Relaxed structures: F-43m InSb(110) on Im-3 CoSb3(110)

2 cells of InSb(110) on 1 of CoSb3(110), with [1-1-2] along [1-1-1]; the film is strained by −2.3% and −2.3% in the plane and +1.9% along its normal. The learned potential PET-MAD placed the film on the substrate, for up to three pairs of terminations. DFT then relaxed up to 6 Å on each side of the interface, with the rest of the substrate held and the rest of the film rigid, and the same atoms of each slab alone.

The interface (16 Co, 20 In and 68 Sb atoms), relaxed in r2SCAN+rVV10:
104
Lattice="7.811 0 0 -2.6037 7.3643 0 0 0 61.44" pbc="T T F"
Co 3.855 0.066 6.77
Sb 2.55 1.949 7.492
Sb 4.385 4.216 7.548
Sb 0.074 5.483 7.553
Sb 5.278 0.052 8.674
Sb 6.793 2.501 8.666
Sb -1.632 6.685 9.569
Co 1.281 1.845 9.659
Sb 1.728 4.322 9.713
Co 3.938 5.501 9.676
Sb 3.483 1.268 10.732
Sb 5.135 3.628 10.789
Sb 0.03 1.807 11.841
Sb 0.049 5.488 11.752
Sb 3.524 6.73 11.861
Co 3.905 0 12.875
Co -1.302 3.682 12.875
Sb 1.694 0.64 13.889
Sb 5.169 5.554 13.889
Sb 5.169 1.868 13.989
Sb 0.039 3.74 15.003
Sb 1.694 6.081 15.003
Sb 3.513 3.039 16.017
Sb 6.902 0.643 16.111
Co 1.302 1.841 16.064
Co 3.905 5.523 16.064
Sb -1.694 4.965 17.125
Sb -0.039 7.306 17.125
Sb 5.246 1.814 18.139
Sb 0.91 3.042 18.239
Sb 2.642 5.493 18.239
Co 3.905 0 19.253
Co -1.302 3.682 19.253
Sb 2.565 1.872 20.267
Sb 4.298 4.322 20.267
Sb -0.039 5.551 20.367
Sb 5.246 0.058 21.381
Sb 6.902 2.399 21.381
Co 1.302 1.841 22.442
Co 3.905 5.523 22.442
Sb -1.694 6.721 22.395
Sb 1.694 4.325 22.489
Sb 3.513 1.283 23.503
Sb 5.169 3.624 23.503
Sb 0.039 5.496 24.517
Sb 0.039 1.811 24.617
Sb 3.513 6.724 24.617
Co 3.905 0 25.631
Co -1.302 3.682 25.631
Sb 1.684 0.63 26.66
Sb 5.153 1.881 26.735
Sb 5.157 5.56 26.651
Sb 0.043 3.754 27.756
Sb 1.678 6.094 27.768
Sb 3.437 3.103 28.7
Co 1.288 1.855 28.827
Sb 6.904 0.647 28.864
Co 3.873 5.54 28.853
Sb -1.665 5.003 29.811
Sb 2.652 0.035 29.85
Sb 5.226 1.96 30.716
Sb 0.943 2.886 31.168
Sb 2.659 5.332 31.19
Co -1.289 3.763 31.861
In 0.112 5.646 32.912
Sb 4.777 5.026 33.11
Sb 2.275 1.192 33.204
In 4.876 2.226 33.579
In 1.147 2.16 35.619
Sb 1.01 4.967 35.574
Sb 6.336 1.188 35.715
In 3.678 5.76 35.664
Sb 2.393 1.244 37.985
In 5.035 2.137 37.986
Sb 4.996 4.926 37.985
In -0.172 5.819 37.986
Sb 6.298 1.244 40.336
In 1.13 2.137 40.337
Sb 1.091 4.926 40.336
In 3.734 5.819 40.337
Sb 2.393 1.244 42.687
In 5.035 2.137 42.688
Sb 4.996 4.926 42.687
In -0.172 5.819 42.688
Sb 6.298 1.244 45.038
In 1.13 2.137 45.039
Sb 1.091 4.926 45.038
In 3.734 5.819 45.039
Sb 2.393 1.244 47.39
In 5.035 2.137 47.39
Sb 4.996 4.926 47.39
In -0.172 5.819 47.39
Sb 6.298 1.244 49.741
In 1.13 2.137 49.741
Sb 1.091 4.926 49.741
In 3.734 5.819 49.741
Sb 2.424 1.212 52.05
Sb 5.028 4.894 52.05
In 5.082 2.095 52.158
In -0.125 5.777 52.158
In 0.723 2.409 53.891
In 3.327 6.091 53.891
Sb 6.094 1.373 54.726
Sb 0.887 5.056 54.726

The strained slab of F-43m InSb(110) alone (20 In and 20 Sb atoms), relaxed in r2SCAN+rVV10:
40
Lattice="7.811 0 0 -2.6037 7.3643 0 0 0 35.84" pbc="T T F"
Sb 2.108 1.394 7.05
Sb 4.712 5.076 7.05
In 4.56 2.421 7.885
In -0.647 6.104 7.885
In 1.106 2.101 9.61
In 3.71 5.783 9.61
Sb 6.255 1.222 9.744
Sb 1.047 4.904 9.744
Sb 2.3 1.256 12.042
In 4.943 2.149 12.042
Sb 4.904 4.938 12.042
In -0.265 5.831 12.042
Sb 6.205 1.256 14.393
In 1.037 2.149 14.393
Sb 0.998 4.938 14.393
In 3.641 5.831 14.393
Sb 2.3 1.256 16.744
In 4.943 2.149 16.745
Sb 4.904 4.938 16.744
In -0.265 5.831 16.745
Sb 6.205 1.256 19.095
In 1.037 2.149 19.096
Sb 0.998 4.938 19.095
In 3.641 5.831 19.096
Sb 2.3 1.256 21.447
In 4.943 2.149 21.447
Sb 4.904 4.938 21.447
In -0.265 5.831 21.447
Sb 6.205 1.256 23.798
In 1.037 2.149 23.798
Sb 0.998 4.938 23.798
In 3.641 5.831 23.798
Sb 2.332 1.224 26.107
Sb 4.935 4.906 26.107
In 4.989 2.107 26.215
In -0.218 5.789 26.215
In 0.63 2.421 27.948
In 3.234 6.103 27.948
Sb 6.001 1.385 28.783
Sb 0.794 5.068 28.783

The interface (16 Co, 20 In and 68 Sb atoms), relaxed in r2SCAN+rVV10:
104
Lattice="7.811 0 0 -2.6037 7.3643 0 0 0 61.44" pbc="T T F"
Co 3.841 5.29 6.739
Sb 1.929 3.842 6.88
Sb 3.52 1.29 7.577
Sb 5.198 3.575 7.671
Sb 0 1.815 8.61
Sb 3.469 6.766 8.609
Sb 0.364 5.242 8.8
Co 1.286 7.354 9.719
Co -1.289 3.678 9.767
Sb 1.655 0.65 10.675
Sb 5.154 5.577 10.695
Sb 5.184 1.85 10.812
Sb 0.037 3.739 11.874
Sb 1.691 6.09 11.865
Sb 3.513 3.039 12.849
Sb 6.902 0.643 12.944
Co 1.302 1.841 12.897
Co 3.905 5.523 12.897
Sb -1.694 4.965 13.958
Sb -0.039 7.306 13.958
Sb 5.246 1.814 14.972
Sb 0.91 3.042 15.072
Sb 2.642 5.493 15.072
Co 3.905 0 16.085
Co -1.302 3.682 16.085
Sb 2.565 1.872 17.099
Sb 4.298 4.322 17.099
Sb -0.039 5.551 17.199
Sb 5.246 0.058 18.213
Sb 6.902 2.399 18.213
Sb -1.694 6.721 19.227
Co 1.302 1.841 19.274
Sb 1.694 4.325 19.322
Co 3.905 5.523 19.274
Sb 3.513 1.283 20.335
Sb 5.169 3.624 20.335
Sb 0.039 5.496 21.349
Sb 0.039 1.811 21.449
Sb 3.513 6.724 21.449
Co 3.905 0 22.463
Co -1.302 3.682 22.463
Sb 1.694 0.64 23.477
Sb 5.169 5.554 23.477
Sb 5.169 1.868 23.577
Sb 0.039 3.74 24.591
Sb 1.694 6.081 24.591
Sb 3.513 3.039 25.605
Sb 6.902 0.643 25.699
Co 1.302 1.841 25.652
Co 3.905 5.523 25.652
Sb -1.693 4.963 26.701
Sb -0.036 7.309 26.708
Sb 5.246 1.814 27.748
Sb 0.919 3.024 27.839
Sb 2.666 5.482 27.869
Co 3.887 0.003 28.847
Co -1.287 3.681 28.81
Sb -0.248 5.676 29.789
Sb 2.571 1.887 29.903
Sb 4.32 4.274 29.882
Sb -2.549 7.211 30.545
Sb 5.012 0.284 31.1
Sb 6.796 2.732 31.213
Co 1.166 1.657 31.933
Sb 2.256 3.749 32.954
In 5.148 4.186 33.155
In 3.149 0.86 33.336
Sb -2.18 7.076 33.451
In 6.631 0.715 35.62
Sb 6.469 3.494 35.611
In 1.355 4.267 35.571
Sb 1.424 7.096 35.716
In 2.689 0.71 37.977
Sb 2.65 3.498 37.977
In 5.293 4.392 37.977
Sb 5.253 7.18 37.977
In 6.595 0.71 40.329
Sb 6.555 3.498 40.328
In 1.387 4.392 40.329
Sb 1.348 7.18 40.328
In 2.689 0.71 42.68
Sb 2.65 3.498 42.679
In 5.293 4.392 42.68
Sb 5.253 7.18 42.679
In 6.595 0.71 45.031
Sb 6.555 3.498 45.031
In 1.387 4.392 45.031
Sb 1.348 7.18 45.031
In 2.689 0.71 47.382
Sb 2.65 3.498 47.382
In 5.293 4.392 47.382
Sb 5.253 7.18 47.382
In 6.595 0.71 49.733
Sb 6.555 3.498 49.733
In 1.387 4.392 49.733
Sb 1.348 7.18 49.733
Sb 2.682 3.467 52.042
Sb -2.526 7.149 52.042
In 2.736 0.667 52.15
In 5.339 4.349 52.15
In 6.188 0.982 53.883
In 0.98 4.664 53.883
Sb 6.351 3.628 54.718
Sb 1.144 7.31 54.718
